Relaxed surfaces of SeB2Te (P-3m1)

Miller indices refer to the conventional cell with roughly a = 3.4 Å, c = 13.8 Å. A slab's termination, or an adsorbate's site, needn't be the most stable one. Unless it was free, the lattice is the bulk crystal's, which may come from another functional.

A (0001) slab (4 B, 2 Se and 2 Te atoms), relaxed in r2SCAN+rVV10:
8
Lattice="3.3857 0 0 -1.6928 2.9321 0 0 0 25.1897" pbc="T T F"
Se 0 1.955 6.939
B 0 0 7.837
B 0 0 9.511
Te 1.693 0.977 10.57
Te 0 1.955 14.62
B 0 0 15.679
B 0 0 17.353
Se 1.693 0.977 18.25

A (10-11) slab (16 B, 8 Se and 8 Te atoms), relaxed in r2SCAN+rVV10:
32
Lattice="3.3857 0 0 1.6928 14.6294 0 0 0 25.4748" pbc="T T F"
Se 3.386 13.075 6.446
B 1.693 12.142 7.064
Te 1.693 4.046 7.501
Te 3.386 9.367 7.867
B 1.693 10.821 8.092
B 3.386 3.165 8.478
B 3.386 2.16 9.801
Se 1.693 0.91 10.022
Se 1.693 11.593 10.04
B 3.386 8.957 10.101
Te 1.693 7.592 10.622
B 3.386 10.502 10.772
Te 3.386 3.603 11.632
B 1.693 0.899 12.106
B 1.693 2.505 12.623
Se 1.693 14.362 12.656
Se 3.386 10.783 12.819
B 1.693 8.011 12.851
B 1.693 9.617 13.369
Te 3.386 6.913 13.843
B 3.386 0.014 14.703
Te 1.693 2.924 14.853
B 3.386 1.559 15.373
Se 3.386 13.552 15.435
Se 1.693 9.606 15.453
B 3.386 8.355 15.673
B 3.386 7.351 16.997
B 3.386 14.324 17.383
Te 3.386 1.148 17.608
Te 1.693 6.47 17.974
B 3.386 13.004 18.411
Se 1.693 12.07 19.029

A (01-11) slab (16 B, 8 Se and 8 Te atoms), relaxed in r2SCAN+rVV10:
32
Lattice="3.3857 0 0 -1.6928 14.6294 0 0 0 26.9833" pbc="T T F"
Se 0 12.775 6.072
B 1.693 12.311 7.089
Te 0 3.998 7.552
B 1.693 11.712 8.651
B 1.693 3.843 8.855
Te 0 10.332 9.169
Se 1.693 13.344 9.969
B 1.693 3.722 10.513
B 0 12.747 11.139
Se 0 2.742 11.323
B 0 11.072 11.313
Te 1.693 5.88 11.399
Te 1.693 10.14 12.434
B 0 5.398 12.8
Se 0 13.988 12.791
B 0 3.745 13.144
B 1.693 13.235 13.839
Se 1.693 2.992 14.192
B 1.693 11.582 14.184
Te 0 6.84 14.55
Te 0 11.1 15.584
B 1.693 5.908 15.671
Se 1.693 14.238 15.66
B 1.693 4.234 15.845
B 0 13.258 16.471
Se 0 3.636 17.015
Te 1.693 6.648 17.814
B 0 13.137 18.129
B 0 5.268 18.332
Te 1.693 12.982 19.431
B 0 4.669 19.895
Se 1.693 4.205 20.912

A (0001) slab (8 B, 4 Se and 4 Te atoms), relaxed in r2SCAN+rVV10 with the first 8 atoms held:
16
Lattice="3.3857 0 0 -1.6928 2.9321 0 0 0 39.5223" pbc="T T F"
Te 0 1.955 14.475
B 0 0 15.513
B 0 0 17.183
Se 1.693 0.977 18.06
Se 0 1.955 21.463
B 0 0 22.339
B 0 0 24.009
Te 1.693 0.977 25.047
Se 0 1.955 6.801
B 0 0 7.699
B 0 0 9.373
Te 1.693 0.977 10.433
Te 0 1.955 29.09
B 0 0 30.15
B 0 0 31.823
Se 1.693 0.977 32.722
